Relaxed structures from a DFT study of interstitial H in a stack of amorphous HfO2 between TaN(001) electrodes

They can include metastable forms and reference structures, such as a clean host or a free molecule. Learned potentials proposed many of the starting structures, and made any amorphous part.

A periodic cell (HHf57N65O114Ta65, net moment 0.9 μB), relaxed in r2SCAN:
302
Lattice="11.2093 0 0 0 11.2093 0 0.0931 0.4669 27.5963" pbc="T T T"
Ta 7.059 1.593 0.022
N 10.99 4.516 0.036
Ta 8.238 8.519 0.044
Ta 3.003 0.71 0.14
Ta 4.714 3.127 0.107
Ta 6.351 5.618 0.062
N 8.428 6.268 0.065
Ta 10.542 6.924 0.064
N 5.8 8.028 0.137
Ta 1.01 9.312 0.07
Ta 9.784 10.887 0.067
N 0.722 0.246 0.19
N 9.311 1.939 0.199
Ta 0.343 2.365 0.222
Ta 1.977 4.805 0.161
Ta 3.574 7.509 0.203
Ta 5.392 10.4 0.174
N 7.6 10.628 0.178
N 3.296 9.744 0.251
Ta 1.586 7.2 2.03
Ta 2.318 2.922 2.135
N 8.891 4.205 2.08
Ta 3.976 5.473 2.071
N 7.959 8.322 2.067
Ta 4.988 1.144 2.17
Ta 6.72 3.677 2.154
N 6.194 5.841 2.18
Ta 10.135 8.902 2.195
N 9.666 11.202 2.228
N 2.716 0.794 2.264
Ta 9.156 2.126 2.31
N 0.182 2.319 2.334
N 4.516 3.315 2.301
Ta 8.395 6.239 2.263
N 10.608 6.72 2.251
N 1.212 9.253 2.294
N 5.545 10.172 2.263
Ta 0.592 0.087 2.398
N 7.138 1.465 2.418
N 1.85 5.081 2.426
N 3.693 7.672 2.415
Ta 5.857 8.002 2.438
Ta 3.353 9.877 2.447
Ta 7.678 10.472 2.384
Ta 10.962 4.541 2.454
N 4.177 5.343 4.311
Ta 7.957 8.488 4.295
Ta 2.842 0.565 4.415
N 4.934 1.164 4.401
Ta 0.155 2.592 4.426
N 6.729 3.808 4.36
Ta 8.938 4.151 4.367
Ta 6.25 6.009 4.384
Ta 10.504 6.631 4.429
N 1.508 7.22 4.38
Ta 9.832 10.944 4.428
N 9.259 1.885 4.515
N 2.369 2.883 4.492
Ta 1.035 9.439 4.499
Ta 5.337 10.217 4.452
N 0.691 0.457 4.58
Ta 2.056 5.118 4.618
N 8.386 6.312 4.599
Ta 3.768 7.486 4.574
N 10.135 8.777 4.569
N 7.559 10.651 4.64
Ta 7.073 1.596 4.685
Ta 4.63 3.272 4.65
N 11.102 4.653 4.735
N 5.827 8.142 4.734
N 3.205 9.607 4.657
N 8.008 8.402 6.363
N 2.929 0.841 6.577
N 0.126 2.346 6.619
N 8.763 4.275 6.587
Ta 3.999 5.578 6.633
N 6.246 5.811 6.617
N 0.97 9.178 6.619
Ta 5.065 1.272 6.689
Ta 9.175 2.114 6.704
Ta 6.708 3.621 6.667
N 1.85 4.882 6.7
N 10.631 6.721 6.666
Ta 1.63 7.062 6.687
N 3.692 7.804 6.738
N 5.351 10.261 6.685
N 9.731 11.062 6.664
Ta 0.785 0.21 6.779
N 7.223 1.303 6.817
N 4.403 3.43 6.756
Ta 3.093 9.91 6.793
Ta 2.239 2.8 6.931
Ta 5.927 8.048 6.897
Ta 10.894 4.529 6.981
Ta 8.393 6.409 6.984
Ta 10.019 8.85 6.976
Ta 7.589 10.377 7.028
Ta 2.757 0.752 8.821
Ta 4.696 3.237 8.824
Ta 1.969 5.188 8.816
N 1.585 7.255 8.828
Ta 0.974 9.333 8.804
N 4.923 1.051 8.881
Ta 6.997 1.727 8.891
N 9.256 1.982 8.859
Ta 0.211 2.545 8.867
N 6.779 3.842 8.868
Ta 8.997 4.162 8.929
N 4.116 5.472 8.85
Ta 6.246 6.004 8.868
Ta 10.519 6.819 8.924
Ta 3.911 7.657 8.875
Ta 5.427 10.073 8.9
Ta 9.804 11.049 8.861
N 0.635 0.364 8.998
N 3.184 9.767 8.999
N 2.46 2.971 9.142
Ta 7.988 8.493 9.243
N 7.567 10.725 9.179
N 11.12 4.739 9.252
N 8.423 6.306 9.301
N 10.086 8.918 9.336
N 5.942 8.063 9.624
O 1.109 9.286 10.847
O 6.79 1.453 10.895
O 3.009 0.806 10.964
O 0.322 2.619 11.003
O 9.196 4.187 11.022
O 1.967 5.17 10.951
O 6.351 5.832 10.957
O 3.657 7.73 10.988
O 5.038 10.164 11.027
O 9.729 11.24 11.01
O 4.59 3.111 11.095
O 10.409 6.808 11.124
Hf 2.455 2.993 11.333
Hf 7.768 10.848 11.323
Hf 2.986 9.792 11.462
Hf 11.1 4.762 11.645
Hf 8.296 5.936 11.576
Hf 10.46 9.051 11.57
Hf 5.711 7.714 11.719
Hf 4.984 1.031 11.846
Hf 10.83 1.385 12.547
Hf 2.795 6.428 12.518
O 4.737 6.156 12.763
O 0.076 10.615 12.776
O 6.425 11.193 12.836
Hf 5.306 4.19 12.899
O 7.293 4.29 12.923
O 7.475 7.345 12.86
O 3.12 4.282 13.036
O 2.443 8.402 12.961
O 1.783 1.934 13.057
O 8.906 1.691 13.223
O 3.436 10.793 13.228
O 9.586 5.52 13.322
O 0.965 5.749 13.294
O 8.677 10.046 13.267
O 10.806 3.381 13.418
O 4.943 2.209 13.521
O 10.661 8.253 13.487
O 5.298 8.632 13.591
Hf 8.782 3.713 14.146
Hf 1.519 3.786 14.156
Hf 7.604 0.516 14.338
Hf 7.27 8.465 14.52
O 0.178 0.959 14.638
Hf 10.849 6.632 14.642
Hf 3.544 8.848 14.588
Hf 10.48 10.042 14.565
Hf 2.414 0.7 14.708
O 3.107 6.861 14.894
O 5.4 4.33 15.007
O 1.748 9.987 15.109
O 6.578 10.198 15.334
O 7.03 2.097 15.383
O 2.802 2.777 15.382
O 4.225 0.521 15.634
O 9.08 8.711 15.649
O 8.266 4.89 15.701
O 0.736 4.986 15.735
O 9.086 11.361 15.655
Hf 4.874 2.475 15.846
O 6.582 7.272 15.851
O 0.804 7.633 15.94
O 9.546 2.782 15.978
H 9.965 6.291 16.298
Hf 6.348 5.427 16.443
Hf 10.875 1.294 16.557
O 10.966 10.323 16.592
Hf 2.32 6.144 16.661
O 3.658 9.264 16.676
O 1.698 0.958 16.912
Hf 5.479 10.537 17.031
O 4.267 5.614 17.093
Hf 1.356 9.226 17.073
Hf 10.054 4.551 17.188
O 5.78 1.33 17.36
Hf 7.804 1.763 17.41
O 0.294 3.069 17.516
O 6.76 3.67 17.501
Hf 9.117 9.745 17.47
O 7.435 10.858 17.752
O 4.065 2.944 17.866
O 2.301 7.565 18.021
O 9.626 0.669 18.078
Hf 2.055 2.475 18.248
O 5.663 8.87 18.293
O 2.317 4.718 18.507
O 8.792 5.526 18.469
O 11.243 5.862 18.497
O 10.81 8.686 18.479
O 9.112 3.067 18.57
O 8.255 8.264 18.632
O 6.272 5.828 18.684
O 4.332 10.996 18.733
Hf 3.729 8.909 18.902
O 1.926 9.959 18.932
Hf 4.315 5.075 19.111
Hf 4.931 1.569 19.321
Hf 7.47 4.213 19.376
Hf 9.758 7.106 19.383
O 6.928 2.137 19.477
O 0.802 1.535 19.622
O 4.265 7.078 19.582
Hf 6.49 7.678 19.708
Hf 10 1.578 19.904
O 3.118 2.207 20.111
Hf 1.307 5.625 20.099
O 10.424 10.774 20.345
O 5.495 3.964 20.544
Hf 0.804 9.61 20.504
O 8.438 0.678 20.807
O 8.051 6.662 20.793
O 1.705 7.619 20.834
O 0.779 3.892 20.935
O 8.485 3.496 21.042
O 3.239 5.318 20.984
O 10.663 5.984 21.044
O 4.205 9.182 20.965
O 7.094 9.253 21.009
O 5.477 0.791 21.122
O 10.266 8.498 21.093
Hf 1.599 1.95 21.533
O 5.64 6.848 21.515
Hf 8.897 10.119 21.652
Hf 7.142 1.832 21.768
O 10.688 2.022 21.833
Hf 3.575 7.366 21.827
O 1.704 10.938 21.77
Hf 10.14 4.166 22.023
Hf 5.598 10.2 22.146
Hf 4.611 4.254 22.467
Hf 7.252 6.878 22.697
O 2.933 3.073 22.804
Hf 10.471 7.286 22.754
O 7.17 11.253 22.891
O 5.847 2.599 23.238
O 9.19 5.734 23.156
O 8.731 8.427 23.179
O 9.866 11.03 23.192
O 6.497 5.046 23.319
O 2.656 8.63 23.31
O 8.718 2.687 23.416
O 3.907 5.976 23.363
O 4.24 11.095 23.44
O 5.94 8.518 23.454
O 11.233 3.749 23.635
O 0.804 6.352 23.63
O 1.238 1.327 23.66
Hf 2.334 10.673 23.808
O 11.234 8.858 23.879
Hf 10.402 1.67 24.033
Hf 7.409 3.741 24.675
Hf 2.286 2.914 24.813
Hf 9.586 9.732 24.815
Hf 5.247 1.213 24.875
O 4.257 3.715 24.979
Hf 1.527 7.85 25.008
Hf 11.09 5.029 25.251
O 3.085 1.158 25.381
Hf 4.226 5.743 25.387
O 7.118 1.88 25.48
Hf 5.846 8.595 25.477
O 9.862 0.47 25.604
O 9.13 4.437 25.566
O 2.033 5.166 25.576
O 6.133 6.543 25.553
O 3.736 7.804 25.605
O 7.85 8.99 25.631
O 1.679 9.858 25.565
O 10.777 6.982 25.66
O 5.525 10.575 25.687
O 0.394 2.84 25.751
N 6.683 4.137 26.677
N 10.356 9.371 26.728
N 5.049 1.628 26.913
N 1.613 7.513 27.339
N 2.616 3.229 27.422
N 4.233 5.761 27.496
Ta 8.702 4.474 27.592

A periodic cell (HHf57N65O114Ta65, net moment 1 μB), relaxed in HSE06:
302
Lattice="11.2093 0 0 0 11.2093 0 0.0931 0.4669 27.5963" pbc="T T T"
Ta 7.051 1.591 0.034
Ta 8.603 4.006 0.026
Ta 4.711 3.135 0.141
N 11 4.505 0.062
Ta 6.348 5.615 0.085
N 8.428 6.268 0.083
Ta 10.545 6.932 0.094
N 5.794 8.043 0.147
Ta 8.233 8.524 0.059
Ta 1.006 9.323 0.097
Ta 9.785 10.893 0.091
N 0.723 0.26 0.208
Ta 3.018 0.725 0.155
N 9.31 1.93 0.221
Ta 0.353 2.363 0.246
Ta 1.993 4.819 0.196
Ta 3.574 7.51 0.236
Ta 5.39 10.402 0.196
N 7.604 10.626 0.194
N 3.287 9.768 0.269
N 8.9 4.197 2.101
Ta 3.972 5.481 2.087
Ta 1.585 7.226 2.073
N 7.968 8.312 2.077
Ta 5.002 1.162 2.177
Ta 2.303 2.928 2.152
Ta 6.727 3.677 2.19
N 6.185 5.84 2.186
Ta 10.123 8.894 2.181
N 2.741 0.811 2.259
Ta 9.146 2.121 2.316
N 0.167 2.329 2.348
N 4.514 3.325 2.305
Ta 8.375 6.225 2.267
N 10.597 6.715 2.27
N 1.184 9.263 2.337
N 5.519 10.18 2.286
N 9.671 11.155 2.269
Ta 0.618 0.106 2.419
N 7.141 1.467 2.421
N 1.853 5.101 2.443
N 3.705 7.682 2.432
Ta 5.875 7.998 2.444
Ta 7.646 10.464 2.401
Ta 10.971 4.546 2.468
Ta 3.34 9.888 2.461
N 4.187 5.35 4.321
Ta 7.958 8.514 4.288
Ta 2.89 0.574 4.399
N 4.951 1.178 4.396
Ta 0.172 2.596 4.435
N 6.737 3.804 4.374
Ta 8.956 4.156 4.375
Ta 6.254 6.017 4.377
Ta 10.51 6.611 4.437
N 1.512 7.219 4.413
N 9.265 1.9 4.507
N 2.373 2.895 4.5
N 10.129 8.786 4.522
Ta 1.01 9.454 4.541
Ta 5.337 10.23 4.47
Ta 9.88 10.971 4.466
N 0.746 0.476 4.57
Ta 4.623 3.281 4.649
Ta 2.069 5.122 4.623
N 8.39 6.325 4.579
Ta 3.775 7.485 4.578
N 7.58 10.658 4.644
Ta 7.071 1.582 4.683
N 11.119 4.649 4.73
N 5.817 8.15 4.703
N 3.193 9.617 4.655
N 8.001 8.419 6.342
N 2.933 0.836 6.561
N 0.126 2.337 6.612
Ta 6.706 3.608 6.643
N 8.76 4.263 6.587
Ta 3.995 5.582 6.62
N 6.255 5.815 6.626
N 0.967 9.182 6.64
Ta 0.808 0.213 6.744
Ta 5.057 1.27 6.671
Ta 9.18 2.098 6.688
N 1.856 4.875 6.701
N 10.637 6.72 6.655
Ta 1.629 7.051 6.699
N 3.685 7.803 6.737
N 5.362 10.255 6.698
N 9.74 11.064 6.665
N 7.219 1.329 6.819
N 4.415 3.43 6.754
Ta 3.097 9.913 6.79
Ta 2.253 2.788 6.909
Ta 8.401 6.422 6.946
Ta 5.935 8.046 6.857
Ta 10.01 8.855 6.948
Ta 10.901 4.508 6.963
Ta 7.597 10.393 7.013
Ta 2.781 0.747 8.8
N 9.258 1.968 8.844
Ta 0.213 2.531 8.845
Ta 4.697 3.231 8.799
N 6.783 3.822 8.832
Ta 1.973 5.196 8.802
N 4.117 5.477 8.839
Ta 6.241 6.016 8.85
N 1.593 7.247 8.834
Ta 0.978 9.293 8.797
Ta 9.783 11.043 8.841
N 0.635 0.321 8.941
N 4.931 1.046 8.867
Ta 6.986 1.717 8.884
Ta 9.02 4.132 8.889
Ta 10.524 6.827 8.884
Ta 3.935 7.66 8.871
Ta 5.449 10.036 8.899
N 3.189 9.76 8.986
N 2.454 2.968 9.115
N 11.129 4.734 9.207
N 8.428 6.264 9.219
Ta 7.995 8.473 9.203
N 7.569 10.71 9.168
N 10.086 8.924 9.291
N 5.944 8.046 9.686
O 1.091 9.277 10.836
O 3.009 0.805 10.947
O 6.804 1.438 10.877
O 1.955 5.151 10.946
O 6.363 5.771 10.949
O 0.324 2.593 10.984
O 9.178 4.168 10.958
O 10.445 6.808 11.045
O 3.646 7.72 10.98
O 5.025 10.187 11.005
O 9.739 11.218 10.996
O 4.588 3.098 11.081
Hf 2.452 2.97 11.31
Hf 7.783 10.827 11.304
Hf 2.982 9.765 11.43
Hf 8.335 5.959 11.473
Hf 11.088 4.747 11.62
Hf 10.443 8.973 11.575
Hf 5.691 7.624 11.732
Hf 4.992 1.013 11.81
Hf 10.857 1.313 12.527
Hf 2.737 6.399 12.534
O 4.69 6.104 12.737
O 7.48 7.301 12.816
O 0.05 10.539 12.786
O 6.439 11.193 12.816
Hf 5.314 4.166 12.883
O 2.443 8.381 12.947
O 1.784 1.913 13.036
O 3.105 4.247 13.025
O 7.29 4.237 13.021
O 9.627 5.465 13.082
O 8.947 1.621 13.209
O 8.651 9.961 13.239
O 3.421 10.756 13.209
O 0.931 5.707 13.331
O 10.827 3.327 13.391
O 4.919 2.194 13.497
O 10.589 8.139 13.489
O 5.309 8.572 13.597
Hf 8.881 3.657 14.065
Hf 1.518 3.769 14.15
Hf 7.634 0.439 14.328
Hf 7.298 8.408 14.474
O 0.198 0.947 14.617
Hf 3.534 8.859 14.563
Hf 10.526 9.915 14.572
Hf 2.397 0.682 14.69
Hf 10.639 6.504 14.773
O 3.131 6.86 14.903
O 5.34 4.313 15.025
O 1.732 9.978 15.089
O 6.997 2.017 15.329
O 6.593 10.115 15.323
O 2.793 2.731 15.371
O 9.161 5.109 15.449
O 4.226 0.463 15.598
O 9.1 8.617 15.642
O 9.132 11.249 15.6
O 6.717 7.068 15.747
Hf 4.877 2.408 15.76
O 0.756 5.005 15.757
O 0.816 7.668 15.893
O 9.407 2.7 16.023
Hf 10.86 1.26 16.521
Hf 6.038 5.462 16.538
Hf 2.24 6.225 16.628
O 10.964 10.297 16.599
H 10.261 6.493 16.679
O 3.655 9.259 16.664
O 1.693 0.915 16.902
Hf 5.491 10.546 17.016
Hf 1.37 9.24 17.075
Hf 10.138 4.587 17.22
O 4.169 5.686 17.176
O 5.777 1.363 17.323
O 6.993 3.819 17.302
Hf 7.823 1.823 17.368
O 0.332 3.043 17.391
Hf 9.106 9.741 17.446
O 7.439 10.876 17.688
O 4.101 2.995 17.856
O 2.278 7.601 18.034
O 9.611 0.671 18.055
Hf 2.071 2.474 18.205
O 5.663 8.841 18.263
O 8.808 5.552 18.475
O 10.82 8.71 18.516
O 9.181 3.091 18.613
O 2.3 4.684 18.611
O 0.068 5.84 18.599
O 8.256 8.282 18.641
O 6.209 5.783 18.727
O 4.374 10.998 18.717
Hf 3.733 8.919 18.9
O 1.942 9.975 18.945
Hf 4.253 5.069 19.236
Hf 4.942 1.593 19.301
Hf 7.509 4.243 19.35
O 6.921 2.231 19.357
Hf 9.762 7.118 19.392
O 0.775 1.619 19.596
O 4.236 7.094 19.619
Hf 6.494 7.694 19.726
Hf 9.983 1.57 19.895
O 3.106 2.174 20.074
Hf 1.292 5.623 20.189
O 10.414 10.793 20.368
Hf 0.787 9.605 20.491
O 5.447 3.933 20.6
O 8.391 0.702 20.788
O 8.041 6.681 20.787
O 1.697 7.635 20.879
O 0.769 3.908 21.035
O 4.212 9.203 20.969
O 7.085 9.273 21.007
O 5.516 0.829 21.1
O 8.427 3.54 21.065
O 3.233 5.343 21.061
O 10.636 5.994 21.086
O 10.255 8.514 21.113
Hf 1.581 1.959 21.518
O 5.645 6.869 21.521
Hf 8.883 10.149 21.662
Hf 7.148 1.874 21.802
O 10.657 2.032 21.832
O 1.682 10.942 21.775
Hf 3.583 7.398 21.854
Hf 10.106 4.169 22.056
Hf 5.597 10.231 22.141
Hf 4.594 4.251 22.552
Hf 7.245 6.887 22.71
O 2.91 3.053 22.793
Hf 10.452 7.3 22.776
O 7.165 11.276 22.898
O 9.154 5.761 23.169
O 8.716 8.448 23.183
O 9.842 11.043 23.212
O 5.852 2.596 23.278
O 2.641 8.652 23.338
O 8.701 2.699 23.422
O 6.492 5.059 23.354
O 3.918 6.02 23.392
O 4.241 11.103 23.443
O 5.932 8.539 23.461
O 1.217 1.335 23.667
O 11.182 3.754 23.675
O 0.773 6.36 23.669
Hf 2.328 10.681 23.811
O 11.208 8.861 23.913
Hf 10.391 1.676 24.047
Hf 7.405 3.757 24.712
Hf 2.28 2.912 24.807
Hf 9.576 9.746 24.839
Hf 5.261 1.198 24.896
O 4.223 3.77 24.898
Hf 1.504 7.87 25.042
Hf 11.094 5.033 25.297
O 3.095 1.176 25.375
Hf 4.195 5.773 25.418
O 7.126 1.887 25.505
Hf 5.84 8.597 25.491
O 9.872 0.474 25.626
O 9.125 4.441 25.599
O 2.029 5.196 25.609
O 6.114 6.555 25.59
O 3.727 7.825 25.635
O 7.846 8.992 25.65
O 1.667 9.874 25.578
O 10.783 6.987 25.705
O 5.522 10.575 25.717
O 0.412 2.856 25.774
N 6.667 4.14 26.697
N 10.345 9.378 26.754
N 5.047 1.643 26.918
N 2.615 3.241 27.448
N 1.613 7.527 27.385
N 4.235 5.767 27.524
